Relaxed structures from a DFT study of the reaction HCOOH* → CHOH* + O* on Mo(110) precovered with 10.7 F per nm²

They can include metastable forms and reference structures, such as a clean host or a free molecule. Learned potentials proposed many of the starting structures, and made any amorphous part.

A slab (F12Mo64), relaxed in rev-vdW-DF2 with the first 32 atoms held:
76
Lattice="10.9074 0 0 -3.6358 10.2836 0 0 0 22.5" pbc="T T F"
Mo 0 0 6
Mo 2.727 0 6
Mo 5.454 0 6
Mo 8.181 0 6
Mo -0.909 2.571 6
Mo 1.818 2.571 6
Mo 4.545 2.571 6
Mo 7.272 2.571 6
Mo -1.818 5.142 6
Mo 0.909 5.142 6
Mo 3.636 5.142 6
Mo 6.363 5.142 6
Mo -2.727 7.713 6
Mo 0 7.713 6
Mo 2.727 7.713 6
Mo 5.454 7.713 6
Mo 0.909 1.285 8.226
Mo 3.636 1.285 8.226
Mo 6.363 1.285 8.226
Mo 9.089 1.285 8.226
Mo 0 3.856 8.226
Mo 2.727 3.856 8.226
Mo 5.454 3.856 8.226
Mo 8.181 3.856 8.226
Mo -0.909 6.427 8.226
Mo 1.818 6.427 8.226
Mo 4.545 6.427 8.226
Mo 7.272 6.427 8.226
Mo -1.818 8.998 8.226
Mo 0.909 8.998 8.226
Mo 3.636 8.998 8.226
Mo 6.363 8.998 8.226
Mo 4.562 2.554 10.421
Mo -1.797 5.135 10.448
Mo 0.029 7.694 10.435
Mo 2.751 7.702 10.437
Mo 8.179 7.696 10.434
Mo 0.012 0.009 10.465
Mo 8.185 0.005 10.471
Mo -0.898 2.555 10.496
Mo 1.831 2.571 10.46
Mo 7.29 2.566 10.496
Mo 0.936 5.124 10.496
Mo 3.635 5.125 10.463
Mo 6.353 5.144 10.491
Mo 5.454 7.704 10.496
Mo -0.911 10.282 10.479
Mo 1.839 10.267 10.468
Mo 3.646 1.284 12.616
Mo 0.022 3.811 12.638
Mo 5.425 3.805 12.626
Mo 8.252 3.901 12.594
Mo 1.816 6.446 12.629
Mo -0.971 6.486 12.6
Mo -1.647 8.936 12.577
Mo 1.085 8.892 12.597
Mo 6.428 9.02 12.554
Mo 9.145 1.149 12.695
Mo 0.918 1.23 12.71
Mo 6.389 1.253 12.671
Mo 2.906 3.695 12.655
Mo 7.469 6.386 12.699
Mo 4.49 6.484 12.682
Mo 3.704 8.937 12.704
F 5.783 5.471 14.027
F 2.199 0.256 14.094
F 4.857 0.367 14.096
F 6.63 2.934 14.103
F 1.316 3.012 14.119
F 9.396 3.025 14.119
F 2.937 5.395 14.104
F 0.238 5.599 14.07
F 7.594 0.376 14.162
F 10.445 0.546 14.236
F 7.072 7.851 14.192
F 4.277 7.804 14.342
